Relaxed structures from a DFT study of Ga on Si's site at the Lomer edge dislocation in Si (Fd-3m)

They can include metastable forms and reference structures, such as a clean host or a free molecule. Learned potentials proposed many of the starting structures, and made any amorphous part.

The defect in the dipole's cell (GaSi559, charge -1), relaxed in r2SCAN:
560
Lattice="19.118 -19.3038 -1.9265 19.1181 19.3038 1.9234 0 0 15.3992" pbc="T T T"
Si 19.197 -17.25 -0.002
Si 21.214 -15.867 -0.002
Si 17.391 -15.839 -0.001
Si 15.893 -11.68 -0.001
Si 19.628 -11.739 -0.002
Si 23.466 -11.738 0.001
Si 12.126 -11.554 -0.002
Si 25.442 -10.375 0.001
Si 10.194 -10.291 -0.001
Si 14.05 -10.292 -0.001
Si 17.783 -10.319 -0.002
Si 21.551 -10.345 -0.003
Si 8.272 -6.471 -0.001
Si 12.115 -6.471 -0.001
Si 15.827 -6.308 -0.002
Si 19.532 -6.193 -0.003
Si 23.401 -6.164 -0.005
Si 27.357 -6.03 -0.013
Si 31.267 -6.031 -0.013
Si 10.193 -5.237 -0.001
Si 6.489 -5.022 -0.001
Si 13.898 -5.022 -0.001
Si 17.579 -4.815 -0.002
Si 21.397 -4.806 -0.003
Si 25.293 -4.737 -0.007
Si 33.331 -4.738 -0.007
Si 29.312 -4.546 -0.005
Si 9.002 -1.243 -0.001
Si 11.385 -1.244 -0.001
Si 5.409 -0.765 0
Si 14.977 -0.764 -0.002
Si 1.538 -0.709 -0.001
Si 18.85 -0.709 -0.002
Si 22.724 -0.668 -0.004
Si 35.901 -0.667 -0.005
Si 26.652 -0.537 -0.001
Si 31.974 -0.537 -0.001
Si 18.846 -18.593 1.923
Si 17.581 -14.482 1.923
Si 21.393 -14.498 1.924
Si 19.532 -13.105 1.923
Si 23.393 -13.138 1.925
Si 15.826 -12.992 1.924
Si 10.194 -9.01 1.924
Si 14.05 -9.008 1.924
Si 17.784 -8.982 1.923
Si 21.554 -8.954 1.922
Si 25.452 -8.932 1.921
Si 29.312 -8.922 1.92
Si 8.261 -7.746 1.924
Si 12.126 -7.746 1.924
Si 15.894 -7.621 1.923
Si 19.629 -7.561 1.923
Si 23.472 -7.567 1.921
Si 27.376 -7.475 1.916
Si 10.193 -3.992 1.924
Si 6.582 -3.721 1.924
Si 13.805 -3.72 1.924
Si 17.39 -3.458 1.923
Si 21.218 -3.435 1.922
Si 25.166 -3.341 1.92
Si 33.459 -3.342 1.92
Si 29.313 -3.117 1.927
Si 8.505 -2.477 1.924
Si 11.882 -2.478 1.924
Si 4.984 -2.098 1.925
Si 15.402 -2.097 1.923
Si 19.2 -2.053 1.923
Si 23.059 -2.02 1.922
Si 35.565 -2.02 1.921
Si 27.059 -1.891 1.921
Si 31.566 -1.891 1.921
Si 7.938 1.896 1.924
Si 12.448 1.896 1.924
Si 3.937 2.022 1.925
Si 16.451 2.022 1.924
Si 20.309 2.054 1.923
Si 24.101 2.103 1.925
Si 34.525 2.104 1.924
Si 27.625 2.48 1.921
Si 31 2.48 1.923
Si 10.193 3.113 1.924
Si 6.043 3.344 1.924
Si 14.344 3.343 1.924
Si 18.292 3.437 1.924
Si 22.116 3.464 1.925
Si 25.702 3.722 1.923
Si 32.923 3.723 1.923
Si 29.313 3.996 1.924
Si 8.258 7.486 1.924
Si 12.13 7.485 1.925
Si 16.039 7.565 1.928
Si 19.878 7.564 1.923
Si 23.612 7.624 1.923
Si 27.38 7.748 1.923
Si 10.194 8.933 1.919
Si 14.063 8.928 1.927
Si 17.955 8.957 1.924
Si 21.723 8.985 1.923
Si 25.456 9.011 1.923
Si 23.679 12.995 1.923
Si 16.106 13.138 1.922
Si 19.973 13.11 1.923
Si 18.108 14.498 1.922
Si 21.926 14.488 1.923
Si 19.196 -17.251 3.848
Si 21.212 -15.869 3.848
Si 17.391 -15.839 3.846
Si 15.894 -11.679 3.849
Si 19.629 -11.739 3.848
Si 23.47 -11.732 3.847
Si 12.127 -11.554 3.849
Si 25.449 -10.365 3.847
Si 10.194 -10.291 3.849
Si 14.05 -10.292 3.849
Si 17.783 -10.318 3.848
Si 21.552 -10.344 3.848
Si 8.272 -6.471 3.849
Si 12.115 -6.471 3.849
Si 15.827 -6.308 3.848
Si 19.533 -6.193 3.848
Si 23.4 -6.165 3.847
Si 27.353 -6.034 3.847
Si 31.271 -6.035 3.847
Si 10.193 -5.237 3.849
Si 6.489 -5.022 3.849
Si 13.898 -5.022 3.849
Si 17.58 -4.815 3.848
Si 21.397 -4.805 3.848
Si 25.291 -4.737 3.847
Si 33.333 -4.738 3.848
Si 29.312 -4.566 3.848
Si 9.002 -1.244 3.849
Si 11.385 -1.244 3.849
Si 5.409 -0.765 3.849
Si 14.977 -0.764 3.848
Si 1.537 -0.709 3.849
Si 18.85 -0.709 3.848
Si 22.724 -0.668 3.848
Si 35.9 -0.667 3.846
Si 26.664 -0.545 3.848
Si 31.961 -0.545 3.847
Si 7.544 0.545 3.849
Si 12.842 0.546 3.849
Si 3.601 0.668 3.849
Si 16.785 0.668 3.848
Si 20.66 0.71 3.848
Si 24.53 0.768 3.848
Si 34.095 0.769 3.846
Si 28.121 1.246 3.847
Si 30.504 1.246 3.848
Si 10.193 4.574 3.85
Si 6.17 4.742 3.849
Si 14.218 4.741 3.85
Si 18.113 4.806 3.85
Si 21.926 4.82 3.848
Si 25.609 5.024 3.848
Si 33.016 5.025 3.847
Si 29.313 5.242 3.848
Si 8.232 6.038 3.849
Si 12.155 6.037 3.849
Si 19.975 6.198 3.849
Si 23.68 6.311 3.848
Si 27.391 6.474 3.848
Si 31.234 6.475 3.847
Si 17.952 10.348 3.849
Si 21.721 10.321 3.848
Si 25.455 10.295 3.848
Si 14.054 10.371 3.847
Si 16.034 11.736 3.848
Si 19.876 11.742 3.848
Si 23.611 11.682 3.848
Si 12.129 11.828 3.842
Si 22.115 15.844 3.848
Si 18.288 15.869 3.848
Si 20.305 17.251 3.848
Si 16.112 6.165 3.851
Si 18.845 -18.595 5.774
Si 17.579 -14.486 5.773
Si 21.393 -14.498 5.771
Si 19.53 -13.107 5.772
Si 23.392 -13.138 5.77
Si 15.825 -12.993 5.773
Si 10.194 -9.011 5.774
Si 14.051 -9.008 5.774
Si 17.784 -8.982 5.773
Si 21.554 -8.954 5.773
Si 25.452 -8.932 5.774
Si 29.312 -8.922 5.775
Si 8.261 -7.746 5.774
Si 12.126 -7.746 5.774
Si 15.894 -7.621 5.774
Si 19.629 -7.561 5.773
Si 23.472 -7.567 5.774
Si 27.377 -7.475 5.778
Si 10.193 -3.991 5.774
Si 6.582 -3.721 5.774
Si 13.805 -3.72 5.773
Si 17.39 -3.458 5.773
Si 21.218 -3.435 5.773
Si 25.166 -3.342 5.774
Si 33.459 -3.342 5.775
Si 29.313 -3.118 5.769
Si 8.505 -2.477 5.774
Si 11.882 -2.478 5.774
Si 4.984 -2.098 5.774
Si 15.402 -2.097 5.773
Si 19.2 -2.053 5.773
Si 23.059 -2.02 5.774
Si 35.565 -2.019 5.773
Si 27.059 -1.891 5.774
Si 31.566 -1.891 5.774
Si 7.938 1.896 5.774
Si 12.448 1.895 5.774
Si 3.937 2.021 5.774
Si 16.451 2.021 5.773
Si 20.31 2.053 5.773
Si 24.101 2.103 5.771
Si 34.525 2.104 5.768
Si 27.626 2.48 5.772
Si 31 2.479 5.774
Si 10.193 3.111 5.774
Si 6.043 3.343 5.774
Si 14.344 3.342 5.774
Si 18.294 3.434 5.773
Si 22.116 3.464 5.772
Si 25.702 3.722 5.772
Si 32.923 3.723 5.771
Si 29.313 3.996 5.771
Si 8.258 7.487 5.774
Si 12.129 7.486 5.774
Si 16.035 7.57 5.774
Si 19.877 7.564 5.774
Si 23.612 7.624 5.773
Si 27.38 7.749 5.773
Si 10.194 8.933 5.774
Si 14.056 8.938 5.774
Si 17.953 8.958 5.774
Si 21.722 8.985 5.773
Si 25.455 9.011 5.773
Si 23.679 12.995 5.773
Si 16.106 13.138 5.774
Si 19.972 13.11 5.773
Si 18.108 14.498 5.773
Si 21.925 14.488 5.773
Si 19.196 -17.251 7.698
Si 21.213 -15.868 7.697
Si 17.387 -15.843 7.698
Si 15.893 -11.68 7.698
Si 19.628 -11.74 7.697
Si 23.466 -11.738 7.694
Si 12.126 -11.556 7.698
Si 25.442 -10.375 7.694
Si 10.194 -10.292 7.699
Si 14.05 -10.293 7.698
Si 17.782 -10.319 7.698
Si 21.55 -10.346 7.697
Si 8.273 -6.471 7.699
Si 12.115 -6.471 7.699
Si 15.827 -6.308 7.698
Si 19.532 -6.193 7.698
Si 23.401 -6.165 7.699
Si 27.357 -6.03 7.708
Si 31.267 -6.03 7.708
Si 10.193 -5.237 7.699
Si 6.489 -5.022 7.699
Si 13.898 -5.022 7.699
Si 17.579 -4.815 7.698
Si 21.398 -4.806 7.699
Si 25.293 -4.737 7.701
Si 33.331 -4.738 7.701
Si 29.312 -4.546 7.702
Si 9.002 -1.243 7.698
Si 11.384 -1.244 7.699
Si 5.409 -0.765 7.699
Si 14.977 -0.764 7.698
Si 1.538 -0.709 7.699
Si 18.85 -0.709 7.698
Si 22.724 -0.668 7.7
Si 35.901 -0.667 7.698
Si 26.651 -0.537 7.697
Si 31.975 -0.536 7.695
Si 7.544 0.545 7.699
Si 12.842 0.546 7.699
Si 3.602 0.668 7.699
Si 16.785 0.668 7.698
Si 20.66 0.709 7.698
Si 24.527 0.772 7.692
Si 34.099 0.774 7.69
Si 28.121 1.243 7.695
Si 30.504 1.243 7.697
Si 10.193 4.573 7.698
Si 6.169 4.741 7.698
Si 14.218 4.741 7.699
Si 18.113 4.805 7.697
Si 21.928 4.817 7.698
Si 25.609 5.023 7.697
Si 33.016 5.024 7.697
Si 29.313 5.24 7.697
Si 8.232 6.038 7.699
Si 12.155 6.037 7.699
Si 16.112 6.165 7.697
Si 19.976 6.196 7.698
Si 23.681 6.31 7.697
Si 27.391 6.473 7.697
Si 31.233 6.474 7.696
Si 17.952 10.348 7.699
Si 21.722 10.321 7.698
Si 25.455 10.295 7.698
Si 14.054 10.371 7.701
Si 16.034 11.736 7.7
Si 19.876 11.742 7.699
Si 23.612 11.682 7.698
Si 12.129 11.828 7.705
Si 22.115 15.844 7.698
Si 18.288 15.869 7.699
Si 20.305 17.251 7.698
Si 18.843 -18.595 9.623
Si 17.578 -14.486 9.622
Si 21.393 -14.497 9.622
Si 19.53 -13.107 9.622
Si 23.393 -13.136 9.622
Si 15.825 -12.994 9.623
Si 10.194 -9.011 9.623
Si 14.049 -9.008 9.623
Si 17.782 -8.983 9.623
Si 21.552 -8.954 9.622
Si 25.447 -8.942 9.614
Si 29.312 -8.916 9.625
Si 8.262 -7.747 9.624
Si 12.125 -7.746 9.623
Si 15.893 -7.622 9.623
Si 19.626 -7.561 9.623
Si 23.47 -7.569 9.624
Si 27.359 -7.486 9.633
Si 10.193 -3.991 9.624
Si 6.582 -3.72 9.624
Si 13.805 -3.72 9.623
Si 17.39 -3.458 9.623
Si 21.219 -3.434 9.623
Si 25.176 -3.341 9.628
Si 33.449 -3.342 9.628
Si 29.313 -3.077 9.605
Si 8.505 -2.477 9.623
Si 11.882 -2.477 9.624
Si 4.985 -2.098 9.624
Si 15.402 -2.097 9.623
Si 19.201 -2.053 9.623
Si 23.066 -2.023 9.623
Si 35.558 -2.023 9.622
Si 27.073 -1.886 9.607
Si 31.553 -1.886 9.605
Si 7.938 1.896 9.624
Si 12.449 1.896 9.623
Si 3.936 2.022 9.624
Si 16.451 2.022 9.623
Si 20.31 2.053 9.623
Si 24.105 2.097 9.623
Si 34.52 2.099 9.622
Si 27.626 2.478 9.621
Si 30.999 2.477 9.623
Si 10.193 3.113 9.624
Si 6.042 3.344 9.624
Si 14.344 3.343 9.624
Si 18.293 3.436 9.623
Si 22.119 3.46 9.623
Si 25.703 3.721 9.622
Si 32.922 3.721 9.621
Si 29.313 3.994 9.622
Si 8.258 7.486 9.623
Si 12.13 7.486 9.623
Si 16.039 7.566 9.621
Si 19.879 7.563 9.623
Si 23.613 7.623 9.622
Si 27.38 7.747 9.622
Si 10.194 8.933 9.629
Si 14.063 8.929 9.621
Si 17.955 8.956 9.624
Si 21.724 8.984 9.623
Si 25.456 9.01 9.622
Si 23.679 12.995 9.623
Si 16.106 13.139 9.626
Si 19.973 13.11 9.624
Si 18.108 14.498 9.624
Si 21.926 14.488 9.623
Si 19.196 -17.25 11.547
Si 21.213 -15.868 11.547
Si 17.387 -15.843 11.547
Si 15.893 -11.68 11.548
Si 19.628 -11.739 11.547
Si 23.469 -11.734 11.547
Si 12.126 -11.556 11.548
Si 25.446 -10.368 11.547
Si 10.194 -10.292 11.548
Si 14.05 -10.293 11.548
Si 17.782 -10.319 11.548
Si 21.551 -10.345 11.547
Si 8.274 -6.472 11.549
Si 12.114 -6.471 11.548
Si 15.823 -6.309 11.548
Si 19.524 -6.193 11.547
Si 23.386 -6.16 11.547
Si 27.333 -6.046 11.547
Si 31.291 -6.046 11.547
Si 10.193 -5.237 11.549
Si 6.492 -5.022 11.549
Si 13.896 -5.022 11.548
Si 17.574 -4.815 11.547
Si 21.386 -4.807 11.547
Si 25.284 -4.756 11.547
Si 33.34 -4.757 11.547
Ga 29.312 -4.562 11.546
Si 9.002 -1.243 11.548
Si 11.385 -1.244 11.549
Si 5.409 -0.765 11.549
Si 14.977 -0.764 11.548
Si 1.536 -0.709 11.549
Si 18.851 -0.709 11.548
Si 22.728 -0.669 11.547
Si 35.897 -0.668 11.546
Si 26.67 -0.552 11.547
Si 31.955 -0.553 11.546
Si 7.544 0.546 11.549
Si 12.842 0.546 11.549
Si 3.601 0.668 11.549
Si 16.786 0.668 11.548
Si 20.662 0.709 11.548
Si 24.538 0.763 11.547
Si 34.087 0.764 11.546
Si 28.121 1.243 11.546
Si 30.504 1.243 11.548
Si 10.193 4.574 11.548
Si 6.169 4.742 11.548
Si 14.218 4.741 11.549
Si 18.112 4.807 11.548
Si 21.928 4.816 11.548
Si 25.609 5.022 11.547
Si 33.015 5.022 11.547
Si 29.313 5.238 11.547
Si 8.231 6.038 11.549
Si 12.156 6.038 11.549
Si 16.111 6.167 11.548
Si 19.977 6.195 11.548
Si 23.681 6.31 11.547
Si 27.391 6.472 11.547
Si 31.233 6.473 11.546
Si 17.954 10.349 11.548
Si 21.723 10.321 11.547
Si 25.456 10.294 11.547
Si 14.058 10.363 11.541
Si 19.879 11.742 11.548
Si 23.613 11.682 11.547
Si 22.115 15.845 11.548
Si 18.287 15.87 11.549
Si 20.305 17.251 11.548
Si 16.036 11.734 11.551
Si 12.146 11.818 11.56
Si 18.846 -18.594 13.472
Si 17.579 -14.486 13.472
Si 21.394 -14.497 13.472
Si 19.53 -13.107 13.472
Si 23.394 -13.136 13.472
Si 15.825 -12.993 13.473
Si 10.194 -9.011 13.473
Si 14.05 -9.008 13.473
Si 17.782 -8.983 13.473
Si 21.552 -8.953 13.472
Si 25.447 -8.942 13.481
Si 29.311 -8.916 13.469
Si 8.262 -7.747 13.474
Si 12.125 -7.746 13.473
Si 15.893 -7.621 13.473
Si 19.626 -7.561 13.472
Si 23.47 -7.569 13.47
Si 27.358 -7.487 13.461
Si 10.193 -3.991 13.474
Si 6.582 -3.72 13.474
Si 13.805 -3.72 13.473
Si 17.39 -3.458 13.472
Si 21.219 -3.434 13.471
Si 25.175 -3.341 13.466
Si 33.449 -3.342 13.466
Si 29.313 -3.079 13.488
Si 8.505 -2.477 13.473
Si 11.882 -2.477 13.474
Si 4.985 -2.098 13.474
Si 15.402 -2.097 13.473
Si 19.2 -2.053 13.473
Si 23.065 -2.023 13.472
Si 35.559 -2.023 13.471
Si 27.072 -1.887 13.487
Si 31.553 -1.886 13.487
Si 7.938 1.896 13.473
Si 12.448 1.896 13.473
Si 3.936 2.022 13.474
Si 16.451 2.022 13.473
Si 20.31 2.053 13.472
Si 24.105 2.097 13.472
Si 34.52 2.098 13.47
Si 27.626 2.478 13.471
Si 30.999 2.477 13.473
Si 10.193 3.113 13.473
Si 6.042 3.344 13.473
Si 14.344 3.343 13.474
Si 18.293 3.436 13.473
Si 22.119 3.46 13.473
Si 25.702 3.721 13.473
Si 32.922 3.721 13.472
Si 29.313 3.994 13.473
Si 8.258 7.487 13.473
Si 12.129 7.487 13.473
Si 16.036 7.569 13.473
Si 19.878 7.564 13.473
Si 23.613 7.623 13.472
Si 27.38 7.747 13.472
Si 10.193 8.933 13.474
Si 14.058 8.936 13.474
Si 17.954 8.957 13.473
Si 21.723 8.984 13.472
Si 25.456 9.01 13.472
Si 23.683 12.995 13.472
Si 16.121 13.143 13.474
Si 19.982 13.11 13.473
Si 18.12 14.496 13.473
Si 21.932 14.488 13.473
Si 7.544 0.546 15.399
Si 12.842 0.546 15.398
Si 3.602 0.668 15.399
Si 16.785 0.669 15.398
Si 20.66 0.71 15.397
Si 24.527 0.772 15.403
Si 34.099 0.773 15.401
Si 28.121 1.243 15.397
Si 30.504 1.243 15.399
Si 10.193 4.574 15.399
Si 6.169 4.742 15.398
Si 14.218 4.741 15.399
Si 18.112 4.807 15.398
Si 21.928 4.817 15.397
Si 25.609 5.023 15.397
Si 33.016 5.023 15.396
Si 29.313 5.24 15.397
Si 8.231 6.038 15.398
Si 12.156 6.038 15.398
Si 16.111 6.167 15.399
Si 19.976 6.196 15.398
Si 23.681 6.31 15.397
Si 27.391 6.473 15.397
Si 31.233 6.474 15.396
Si 17.954 10.349 15.399
Si 21.723 10.321 15.397
Si 25.456 10.295 15.397
Si 14.058 10.361 15.407
Si 16.036 11.734 15.397
Si 19.878 11.742 15.397
Si 23.613 11.682 15.397
Si 12.146 11.817 15.387
Si 22.115 15.845 15.398
Si 18.287 15.87 15.397
Si 20.305 17.251 15.398
